Relaxed surfaces of ZrSb2Y2Te2Ca2ClK (P4/nmm)

Miller indices refer to the conventional cell with roughly a = 4.3 Å, c = 32.6 Å. A slab's termination, or an adsorbate's site, needn't be the most stable one. Unless it was free, the lattice is the bulk crystal's, which may come from another functional.

A (001) slab (4 Ca, 2 Cl, 2 K, 4 Sb, 4 Te, 4 Y and 2 Zr atoms), relaxed in RPBE:
22
Lattice="4.4781 0 0 0 4.4781 0 0 0 46.7521" pbc="T T F"
K 3.359 3.359 7.836
Cl 1.12 1.12 7.998
Ca 1.12 1.12 11.253
Te 3.359 3.359 11.261
Te 1.12 1.12 14.543
Ca 3.359 3.359 14.492
Sb 3.359 3.359 17.651
Y 1.12 1.12 17.776
Y 3.359 3.359 20.671
Sb 1.12 1.12 21.199
Zr 3.359 1.12 23.376
Zr 1.12 3.359 23.376
Sb 3.359 3.359 25.553
Y 1.12 1.12 26.081
Y 3.359 3.359 28.977
Sb 1.12 1.12 29.101
Te 3.359 3.359 32.209
Ca 1.12 1.12 32.26
Te 1.12 1.12 35.491
Ca 3.359 3.359 35.499
Cl 3.359 3.359 38.754
K 1.12 1.12 38.916

A (001) slab with OH added as an adsorbate (8 Ca, 4 Cl, 1 H, 4 K, 1 O, 8 Sb, 8 Te, 8 Y and 4 Zr atoms), relaxed in RPBE with the first 24 atoms held:
46
Lattice="4.4781 4.4781 0 -4.4781 4.4781 0 0 0 46.7521" pbc="T T F"
K -1.12 3.359 6.586
K 3.359 3.359 6.586
Cl 1.12 1.12 6.748
Cl 1.12 5.598 6.748
Ca 1.12 1.12 10.003
Te -1.12 3.359 10.011
Te 3.359 3.359 10.011
Ca 1.12 5.598 10.003
Ca -1.12 3.359 13.242
Ca 3.359 3.359 13.242
Te 1.12 1.12 13.293
Te 1.12 5.598 13.293
Sb -1.12 3.359 16.401
Sb 3.359 3.359 16.401
Y 1.12 1.12 16.526
Y 1.12 5.598 16.526
Y -1.12 3.359 19.421
Y 3.359 3.359 19.421
Sb 1.12 1.12 19.949
Sb 1.12 5.598 19.949
Zr -1.12 1.12 22.126
Zr -3.359 3.359 22.126
Zr 1.12 3.359 22.126
Zr -1.12 5.598 22.126
Sb -1.12 3.358 24.298
Sb 3.359 3.359 24.298
Y 1.119 1.119 24.88
Y 1.119 5.598 24.88
Y -1.116 3.358 27.931
Sb -3.355 5.598 27.888
Sb 1.121 5.598 27.888
Y -1.116 7.838 27.931
Te -1.116 3.353 30.946
Te 3.363 3.364 30.946
Ca -3.348 5.597 31.322
Ca 1.117 5.597 31.323
Te -3.328 5.598 34.414
Te 1.094 5.598 34.414
Ca -1.117 3.32 35.009
Ca 3.361 3.398 35.01
Cl -1.12 3.207 37.658
Cl 3.357 3.509 37.658
K -3.11 5.595 38.87
K 0.855 5.597 38.894
O -1.137 5.603 40.504
H -1.141 5.6 41.473

A (001) slab with OH added as an adsorbate (8 Ca, 4 Cl, 1 H, 4 K, 1 O, 8 Sb, 8 Te, 8 Y and 4 Zr atoms), relaxed in RPBE with the first 24 atoms held:
46
Lattice="4.4781 4.4781 0 -4.4781 4.4781 0 0 0 46.7521" pbc="T T F"
K -1.12 3.359 6.586
K 3.359 3.359 6.586
Cl 1.12 1.12 6.748
Cl 1.12 5.598 6.748
Ca 1.12 1.12 10.003
Te -1.12 3.359 10.011
Te 3.359 3.359 10.011
Ca 1.12 5.598 10.003
Ca -1.12 3.359 13.242
Ca 3.359 3.359 13.242
Te 1.12 1.12 13.293
Te 1.12 5.598 13.293
Sb -1.12 3.359 16.401
Sb 3.359 3.359 16.401
Y 1.12 1.12 16.526
Y 1.12 5.598 16.526
Y -1.12 3.359 19.421
Y 3.359 3.359 19.421
Sb 1.12 1.12 19.949
Sb 1.12 5.598 19.949
Zr -1.12 1.12 22.126
Zr -3.359 3.359 22.126
Zr 1.12 3.359 22.126
Zr -1.12 5.598 22.126
Sb -1.12 3.358 24.297
Sb 3.358 3.358 24.297
Y 1.119 1.119 24.881
Y 1.119 5.597 24.876
Sb 1.118 1.118 27.889
Y -1.122 3.356 27.925
Y 3.357 3.357 27.933
Sb 1.117 5.595 27.884
Te -1.124 3.354 30.934
Te 3.359 3.359 30.947
Ca 1.12 1.12 31.335
Ca 1.115 5.593 31.32
Te 1.128 1.128 34.431
Te 1.105 5.583 34.399
Ca 3.371 3.371 34.95
Ca -1.14 3.338 35.103
Cl 3.416 3.416 37.56
Cl -1.192 3.286 37.794
K 1.163 1.163 38.564
K 0.691 5.169 39.549
O 2.283 2.283 40.568
H 2.206 2.206 41.532

A (001) slab with O2H added as an adsorbate (8 Ca, 4 Cl, 1 H, 4 K, 2 O, 8 Sb, 8 Te, 8 Y and 4 Zr atoms), relaxed in RPBE with the first 24 atoms held:
47
Lattice="4.4781 4.4781 0 -4.4781 4.4781 0 0 0 46.7521" pbc="T T F"
K -1.12 3.359 6.586
K 3.359 3.359 6.586
Cl 1.12 1.12 6.748
Cl 1.12 5.598 6.748
Ca 1.12 1.12 10.003
Te -1.12 3.359 10.011
Te 3.359 3.359 10.011
Ca 1.12 5.598 10.003
Ca -1.12 3.359 13.242
Ca 3.359 3.359 13.242
Te 1.12 1.12 13.293
Te 1.12 5.598 13.293
Sb -1.12 3.359 16.401
Sb 3.359 3.359 16.401
Y 1.12 1.12 16.526
Y 1.12 5.598 16.526
Y -1.12 3.359 19.421
Y 3.359 3.359 19.421
Sb 1.12 1.12 19.949
Sb 1.12 5.598 19.949
Zr -1.12 1.12 22.126
Zr -3.359 3.359 22.126
Zr 1.12 3.359 22.126
Zr -1.12 5.598 22.126
Sb -1.12 3.358 24.296
Sb 3.358 3.359 24.296
Y 1.119 1.12 24.862
Y 1.119 5.598 24.861
Sb 1.12 1.12 27.874
Y -1.121 3.358 27.898
Y 3.357 3.36 27.899
Sb 1.117 5.598 27.874
Te -1.121 3.353 30.936
Te 3.356 3.366 30.939
Ca -3.353 5.598 31.246
Ca 1.111 5.599 31.245
Te -3.332 5.596 34.354
Te 1.087 5.6 34.353
Ca -1.12 3.321 34.844
Ca 3.353 3.397 34.818
Cl -1.113 3.21 37.527
Cl 3.345 3.512 37.493
K 0.93 5.625 38.535
K -3.127 5.597 38.589
O -1.065 5.45 40.311
O -0.482 6.682 40.842
H -0.422 6.472 41.792

A (001) slab (8 Ca, 4 Cl, 4 K, 8 Sb, 8 Te, 8 Y and 4 Zr atoms), relaxed in RPBE with the first 24 atoms held:
44
Lattice="4.4781 4.4781 0 -4.4781 4.4781 0 0 0 46.7521" pbc="T T F"
K -1.12 3.359 6.586
K 3.359 3.359 6.586
Cl 1.12 1.12 6.748
Cl 1.12 5.598 6.748
Ca 1.12 1.12 10.003
Te -1.12 3.359 10.011
Te 3.359 3.359 10.011
Ca 1.12 5.598 10.003
Ca -1.12 3.359 13.242
Ca 3.359 3.359 13.242
Te 1.12 1.12 13.293
Te 1.12 5.598 13.293
Sb -1.12 3.359 16.401
Sb 3.359 3.359 16.401
Y 1.12 1.12 16.526
Y 1.12 5.598 16.526
Y -1.12 3.359 19.421
Y 3.359 3.359 19.421
Sb 1.12 1.12 19.949
Sb 1.12 5.598 19.949
Zr -1.12 1.12 22.126
Zr -3.359 3.359 22.126
Zr 1.12 3.359 22.126
Zr -1.12 5.598 22.126
Sb -1.12 3.358 24.304
Sb 3.358 3.359 24.304
Y 1.119 1.119 24.839
Y 1.119 5.597 24.839
Y -1.116 3.361 27.738
Y -1.116 7.838 27.737
Sb -3.355 5.599 27.859
Sb 1.124 5.6 27.858
Te -1.113 3.362 30.969
Ca -3.352 5.601 31.02
Ca 1.126 5.601 31.018
Te -1.113 7.84 30.968
Te 1.129 5.602 34.247
Ca -1.11 7.84 34.245
Ca -1.11 3.363 34.251
Te -3.35 5.602 34.251
Cl -1.11 3.361 37.492
Cl -1.11 7.842 37.507
K -3.351 5.602 37.674
K 1.131 5.601 37.668
